InGaScAsS3 (Cm)

This crystal was built from Ga2AlAsSe3 (Cm; itself a constructed crystal) by replacing Se by S, then replacing Al by Sc, then replacing 50% of the Ga by In in an ordered pattern.

The geometry is from r2SCAN (our DFT code, 500 eV cutoff) under symmetry constraints. Single-point runs followed with G0W0@r2SCAN (VASP). Values from PBEsol (our DFT code) follow a separate relaxation.

Computing times, on virtual CPUs of a shared AMD EPYC server
Method | k-points | One run
r2SCAN (our DFT code) | 7×7×4 | 1.8 min on 1 CPU
PBEsol (our DFT code) | 7×7×4 | 55 s on 1 CPU
r2SCAN+D3(BJ)-ATM (our DFT code) | 7×7×4 | 58 s on 1 CPU
SCAN+rVV10 (VASP) | 7×7×4 | not given
HSE06 (our DFT code) | 4×4×2 | 53 s on 1 CPU
DSH (our DFT code) | 4×4×2 | 80 s on 1 CPU
G0W0@r2SCAN (VASP) | 4×4×2 | not given
evGW@r2SCAN (VASP) | 3×3×2 | not given
One run is the wall time to compute the 7-atom cell from scratch, at fixed geometry with those k-points, plus any analysis of its bands, orbitals and charges, which differs between methods. One run of DSH (our DFT code) leaves out the run for its permittivity.

The G0W0@r2SCAN gap is rough, as its basis and k-mesh aren't fully converged. The formation energy's elemental references include the S8 molecule.

The crystal is monoclinic, Cm (No. 8), with a = 13.903 Å, b = 3.983 Å, c = 6.793 Å, β = 99.8°. Its sites are Sc 2a (0.7758, 0, 0.250); In 2a (0.9906, 0, 0.988); Ga 2a (0.5068, 0, 0.487); As 2a (0.5794, 0, 0.190); S 2a (0.8142, 0, 0.928), 2a (0.3395, 0, 0.451), 2a (0.0608, 0, 0.665).

Property | Method and value
Band gap (eV) | r2SCAN gives 1.06, G0W0@r2SCAN gives 1.80, PBEsol gives 0.68
Formation energy (eV/atom) | r2SCAN gives −0.973, PBEsol gives −0.767
Volume per atom (Å³) | r2SCAN gives 26.48, PBEsol gives 25.87
Bulk modulus (GPa) | PBEsol gives 26
Harmonic-mean hole mass (m_e) | PBEsol gives 0.46
Shear modulus (GPa) | PBEsol gives 8

In r2SCAN the gap is nearly direct; the valence edge is mainly As p and S p. evGW@r2SCAN tends to overestimate gaps. The self-consistent evGW@r2SCAN in the program VASP gives a band gap of 2.14 eV.

At 0 K, r2SCAN finds no imaginary vibration at the zone centre. Its r2SCAN energy of mixing from Ga2ScAsS3 and In2ScAsS3 in the Cm structure is +18 meV/atom.